Relaxed crystal structures

MgPSe3 (R-3), relaxed in PBE:
{"group": "R-3", "cell": {"a": 6.455, "c": 23.237}, "sites": [["Mg", "6c", 0, 0, 0.1668], ["P", "6c", 0, 0, 0.4518], ["Se", "18f", 0.0034, 0.3371, 0.2413]]}

Ba2PN3 (Cmcm), relaxed in PBE:
{"group": "Cmcm", "cell": {"a": 12.187, "b": 6.227, "c": 5.54}, "sites": [["Ba", "8g", 0.1486, 0.2672, 0.25], ["P", "4c", 0, 0.8318, 0.25], ["N", "4a", 0, 0, 0], ["N", "8g", 0.1171, 0.7036, 0.25]]}

Ca2PN3 (Cmc21), relaxed in PBE:
{"group": "Cmc2_1", "cell": {"a": 10.862, "b": 6.191, "c": 4.998}, "sites": [["Ca", "8b", 0.1574, 0.3218, 0.02], ["P", "4a", 0, 0.1542, 0.5569], ["N", "8b", 0.1289, 0.291, 0.5103], ["N", "4a", 0, 0.0813, 0.887]]}

Sr3P2 (P-3m1), relaxed in PBE:
{"group": "P-3m1", "cell": {"a": 4.973, "c": 7.446}, "sites": [["Sr", "1a", 0, 0, 0], ["Sr", "2d", "1/3", "2/3", 0.6619], ["P", "2d", "1/3", "2/3", 0.229]]}

Na3PSe4 (I-43m), relaxed in PBE:
{"group": "I-43m", "cell": {"a": 7.385}, "sites": [["Na", "6b", 0, 0.5, 0.5], ["P", "2a", 0, 0, 0], ["Se", "8c", 0.1755, 0.1755, 0.1755]]}
